Relaxed surfaces of Zr4N5H (I4)

Miller indices refer to the conventional cell with roughly a = 7.2 Å, c = 4.5 Å. A slab's termination, or an adsorbate's site, needn't be the most stable one. Unless it was free, the lattice is the bulk crystal's, which may come from another functional.

A (130) slab (4 H, 20 N and 16 Zr atoms), relaxed in RPBE:
40
Lattice="4.5322 0 0 2.2661 11.5659 0 0 0 22.1625" pbc="T T F"
N 4.525 0.006 7.421
H 5.641 6.944 7.408
Zr 2.291 4.694 7.649
N 2.128 6.934 7.611
Zr 2.257 0.017 7.727
N 2.262 2.319 7.653
N 4.511 4.449 7.706
Zr 2.267 9.259 7.717
N 4.528 9.458 7.668
Zr 4.522 2.259 7.808
N 2.264 4.629 9.753
N 2.258 9.178 9.828
N 2.084 0.02 9.894
N 4.525 2.39 9.92
Zr 4.532 4.735 9.905
Zr 4.525 9.134 9.854
H 3.311 11.554 9.905
Zr 2.262 2.382 10.007
Zr 2.252 6.903 9.984
N 4.52 6.938 10.033
N 4.52 9.254 12.13
N 2.259 2.237 12.242
Zr 4.528 2.244 12.156
Zr 2.252 9.289 12.179
H 3.311 4.639 12.258
N 4.35 4.607 12.269
N 2.258 7.014 12.334
Zr 4.525 7.058 12.309
Zr 4.532 11.458 12.257
N 6.797 11.563 12.409
Zr 2.256 2.367 14.355
Zr 4.524 4.61 14.436
Zr 2.267 6.934 14.445
N 2.245 0.177 14.457
N 4.528 2.307 14.51
N 4.528 6.734 14.495
Zr 2.291 11.498 14.514
N 2.128 9.258 14.552
N 2.259 4.62 14.742
H 5.641 9.249 14.755

A (130) slab with N added as an adsorbate (8 H, 41 N and 32 Zr atoms), relaxed in RPBE with the first 40 atoms held:
81
Lattice="9.0645 0 0 2.2661 11.5659 0 0 0 22.1625" pbc="T T F"
N 4.525 0.006 6.171
N 9.058 0.006 6.171
H 5.641 6.944 6.158
H 10.173 6.944 6.158
N 2.262 2.319 6.403
N 6.795 2.319 6.403
Zr 2.291 4.694 6.399
Zr 6.823 4.694 6.399
N 2.128 6.934 6.361
N 6.66 6.934 6.361
N 4.528 9.458 6.418
N 9.06 9.458 6.418
Zr 2.257 0.017 6.477
Zr 6.79 0.017 6.477
N 4.511 4.449 6.456
N 9.044 4.449 6.456
Zr 2.267 9.259 6.467
Zr 6.799 9.259 6.467
Zr 4.522 2.259 6.558
Zr 9.054 2.259 6.558
N 2.264 4.629 8.503
N 6.797 4.629 8.503
N 2.084 0.02 8.644
N 6.616 0.02 8.644
Zr 4.525 9.134 8.604
Zr 9.057 9.134 8.604
N 2.258 9.178 8.578
N 6.79 9.178 8.578
N 4.525 2.39 8.67
N 9.058 2.39 8.67
Zr 4.532 4.735 8.655
Zr 9.064 4.735 8.655
Zr 2.252 6.903 8.734
Zr 6.784 6.903 8.734
H 3.311 11.554 8.655
H 7.843 11.554 8.655
Zr 2.262 2.382 8.757
Zr 6.794 2.382 8.757
N 4.52 6.938 8.783
N 9.053 6.938 8.783
Zr 4.521 2.236 10.922
Zr 9.068 2.225 10.92
N 4.525 9.248 10.864
Zr 2.249 9.294 10.935
Zr 6.791 9.293 10.934
N 9.056 9.252 10.887
N 2.259 2.23 10.984
N 6.787 2.254 10.993
H 3.297 4.624 11.007
N 4.335 4.6 11.021
H 7.847 4.634 10.999
N 8.885 4.605 11.01
Zr 9.082 11.467 10.967
N 2.259 7.01 11.085
Zr 4.522 7.046 11.065
N 6.789 7.012 11.081
Zr 9.061 7.052 11.057
Zr 4.517 11.484 11.068
N 11.303 11.545 11.156
N 6.825 11.556 11.178
N 2.255 0.051 13.112
Zr 6.787 2.408 13.097
N 6.788 0.168 13.239
Zr 2.231 2.343 13.218
N 9.034 2.334 13.203
Zr 4.502 4.597 13.189
Zr 9.065 4.607 13.176
N 4.525 6.737 13.235
N 9.065 6.746 13.233
Zr 2.26 6.928 13.2
Zr 6.799 6.914 13.198
N 4.523 2.283 13.259
N 2.121 9.259 13.295
N 6.685 9.262 13.297
Zr 6.926 11.5 13.308
Zr 2.259 11.499 13.351
N 2.253 4.61 13.5
N 6.788 4.631 13.485
H 10.166 9.231 13.494
H 5.669 9.253 13.512
N 1.999 0.433 14.412

A (130) slab with N added as an adsorbate (8 H, 41 N and 32 Zr atoms), relaxed in RPBE with the first 40 atoms held:
81
Lattice="9.0645 0 0 2.2661 11.5659 0 0 0 22.1625" pbc="T T F"
N 4.525 0.006 6.171
N 9.058 0.006 6.171
H 5.641 6.944 6.158
H 10.173 6.944 6.158
N 2.262 2.319 6.403
N 6.795 2.319 6.403
Zr 2.291 4.694 6.399
Zr 6.823 4.694 6.399
N 2.128 6.934 6.361
N 6.66 6.934 6.361
N 4.528 9.458 6.418
N 9.06 9.458 6.418
Zr 2.257 0.017 6.477
Zr 6.79 0.017 6.477
N 4.511 4.449 6.456
N 9.044 4.449 6.456
Zr 2.267 9.259 6.467
Zr 6.799 9.259 6.467
Zr 4.522 2.259 6.558
Zr 9.054 2.259 6.558
N 2.264 4.629 8.503
N 6.797 4.629 8.503
N 2.084 0.02 8.644
N 6.616 0.02 8.644
Zr 4.525 9.134 8.604
Zr 9.057 9.134 8.604
N 2.258 9.178 8.578
N 6.79 9.178 8.578
N 4.525 2.39 8.67
N 9.058 2.39 8.67
Zr 4.532 4.735 8.655
Zr 9.064 4.735 8.655
Zr 2.252 6.903 8.734
Zr 6.784 6.903 8.734
H 3.311 11.554 8.655
H 7.843 11.554 8.655
Zr 2.262 2.382 8.757
Zr 6.794 2.382 8.757
N 4.52 6.938 8.783
N 9.053 6.938 8.783
Zr 4.519 2.255 10.915
Zr 9.07 2.267 10.917
N 9.052 9.247 10.885
Zr 2.25 9.291 10.939
N 4.515 9.25 10.876
Zr 6.786 9.283 10.94
N 2.26 2.206 10.974
N 6.789 2.242 10.993
H 3.373 4.617 10.978
N 4.409 4.595 10.99
H 7.815 4.631 11.034
N 8.851 4.594 11.026
Zr 4.534 11.465 11.038
Zr 9.057 11.461 11.013
Zr 4.52 7.044 11.067
N 6.788 7.002 11.088
Zr 9.061 7.042 11.071
N 2.258 7.055 11.067
N 9.059 0.005 11.172
N 6.797 11.561 11.167
N 2.236 4.654 12.763
Zr 6.782 2.404 13.104
N 2.244 0.191 13.2
N 6.774 0.189 13.206
N 4.532 2.301 13.241
N 9.045 2.302 13.248
Zr 2.252 2.411 13.179
Zr 4.459 4.601 13.249
N 4.53 6.738 13.222
N 9.044 6.743 13.229
Zr 2.26 6.854 13.222
Zr 6.791 6.87 13.2
Zr 9.106 4.605 13.269
N 2.131 9.273 13.282
N 6.66 9.269 13.294
Zr 2.279 11.502 13.269
Zr 6.823 11.496 13.273
N 6.778 4.628 13.505
H 5.642 9.239 13.498
H 10.179 9.235 13.493
N 2.238 4.545 14.237
